Relaxed crystal structures

BaTi3Bi4 (Fmmm), relaxed in r2SCAN:
{"group": "Fmmm", "cell": {"a": 6.077, "b": 10.474, "c": 26.772}, "sites": [["Ba", "8i", 0, 0, 0.1971], ["Ti", "8i", 0, 0, 0.4149], ["Ti", "16j", 0.25, 0.25, 0.0863], ["Bi", "8h", 0, 0.3317, 0], ["Bi", "8i", 0, 0, 0.0649], ["Bi", "16m", 0, 0.1646, 0.3288]]}

KTi3Bi3Te (Fmmm), relaxed in r2SCAN:
{"group": "Fmmm", "cell": {"a": 5.894, "b": 10.165, "c": 28.102}, "sites": [["K", "8i", 0, 0, 0.2051], ["Ti", "8i", 0, 0, 0.4164], ["Ti", "16j", 0.25, 0.25, 0.0842], ["Bi", "8h", 0, 0.3322, 0], ["Te", "8i", 0, 0, 0.0759], ["Bi", "16m", 0, 0.1659, 0.3321]]}

Ba4Bi5Te3 (P4/mmm), relaxed in r2SCAN:
{"group": "P4/mmm", "cell": {"a": 4.924, "c": 18.881}, "sites": [["Ba", "1a", 0, 0, 0], ["Bi", "1c", 0.5, 0.5, 0], ["Bi", "4i", 0, 0.5, 0.1429], ["Ba", "2g", 0, 0, 0.3112], ["Te", "2h", 0.5, 0.5, 0.3157], ["Te", "1b", 0, 0, 0.5], ["Ba", "1d", 0.5, 0.5, 0.5]]}

KNb3Sn2Bi2 (Fmmm), relaxed in r2SCAN:
{"group": "Fmmm", "cell": {"a": 5.89, "b": 10.17, "c": 28.364}, "sites": [["K", "8i", 0, 0, 0.2055], ["Nb", "8i", 0, 0, 0.4155], ["Nb", "16j", 0.25, 0.25, 0.0849], ["Sn", "8h", 0, 0.3328, 0], ["Sn", "8i", 0, 0, 0.0761], ["Bi", "16m", 0, 0.166, 0.3307]]}

RbNb3Sn2Bi2 (R-3m), relaxed in r2SCAN:
{"group": "R-3m", "cell": {"a": 5.887, "c": 44.549}, "sites": [["Rb", "6c", 0, 0, 0.137], ["Nb", "18h", 0.4996, 0.5004, 0.0539], ["Sn", "6c", 0, 0, 0.0489], ["Sn", "6c", 0, 0, 0.3333], ["Bi", "6c", 0, 0, 0.441], ["Bi", "6c", 0, 0, 0.2259]]}

RbTi3Bi3Te (R-3m), relaxed in r2SCAN:
{"group": "R-3m", "cell": {"a": 5.9, "c": 44.079}, "sites": [["Rb", "6c", 0, 0, 0.1365], ["Ti", "18h", 0.4999, 0.5001, 0.0532], ["Te", "6c", 0, 0, 0.0488], ["Bi", "6c", 0, 0, 0.3333], ["Bi", "6c", 0, 0, 0.4398], ["Bi", "6c", 0, 0, 0.227]]}

RbTi3Bi3Te (R-3m), relaxed in r2SCAN:
{"group": "R-3m", "cell": {"a": 6.037, "c": 42.527}, "sites": [["Rb", "6c", 0, 0, 0.1348], ["Ti", "18h", 0.4999, 0.5001, 0.0512], ["Bi", "6c", 0, 0, 0.0425], ["Te", "6c", 0, 0, 0.3333], ["Bi", "6c", 0, 0, 0.4386], ["Bi", "6c", 0, 0, 0.2282]]}

RbTi2NbBi4 (C2/m), relaxed in r2SCAN:
{"group": "C2/m", "cell": {"a": 10.266, "b": 5.947, "c": 15.174, "beta": 103.26}, "sites": [["Rb", "4i", 0.1395, 0, 0.4113], ["Nb", "4i", 0.5538, 0, 0.1605], ["Ti", "8j", 0.3054, 0.2493, 0.1622], ["Bi", "4i", 0.0502, 0, 0.1476], ["Bi", "4i", 0.3286, 0, -0.0002], ["Bi", "4i", 0.4392, 0, 0.321], ["Bi", "4i", 0.7787, 0, 0.3202]]}

CsZr3Bi3Te (R-3m), relaxed in r2SCAN:
{"group": "R-3m", "cell": {"a": 6.342, "c": 44.921}, "sites": [["Cs", "6c", 0, 0, 0.1347], ["Zr", "18h", 0.4999, 0.5001, 0.0515], ["Bi", "6c", 0, 0, 0.0448], ["Te", "6c", 0, 0, 0.3333], ["Bi", "6c", 0, 0, 0.4391], ["Bi", "6c", 0, 0, 0.2278]]}

KTi3Bi3Te (R-3m), relaxed in r2SCAN:
{"group": "R-3m", "cell": {"a": 5.886, "c": 42.831}, "sites": [["K", "6c", 0, 0, 0.1352], ["Ti", "18h", 0.4999, 0.5001, 0.0549], ["Te", "6c", 0, 0, 0.0499], ["Bi", "6c", 0, 0, 0.3333], ["Bi", "6c", 0, 0, 0.4433], ["Bi", "6c", 0, 0, 0.2236]]}

KTi3Bi3Te (R-3m), relaxed in r2SCAN:
{"group": "R-3m", "cell": {"a": 6.054, "c": 40.649}, "sites": [["K", "6c", 0, 0, 0.1326], ["Ti", "18h", 0.4985, 0.5015, 0.0564], ["Bi", "6c", 0, 0, 0.0422], ["Bi", "6c", 0, 0, 0.3329], ["Bi", "6c", 0, 0, 0.4451], ["Te", "6c", 0, 0, 0.2248]]}

KTi3Bi3Te (Fmm2), relaxed in r2SCAN:
{"group": "Fmm2", "cell": {"a": 6.069, "b": 26.559, "c": 10.494}, "sites": [["K", "8c", 0, 0.2012, 0], ["Ti", "8c", 0, 0.4144, -0.0008], ["Ti", "16e", 0.2484, 0.0865, 0.2505], ["Bi", "4a", 0, 0, 0.3324], ["Bi", "4a", 0, 0, 0.6679], ["Bi", "8c", 0, 0.0642, -0.0001], ["Te", "8c", 0, 0.3342, 0.1651], ["Bi", "8c", 0, 0.3293, 0.8343]]}
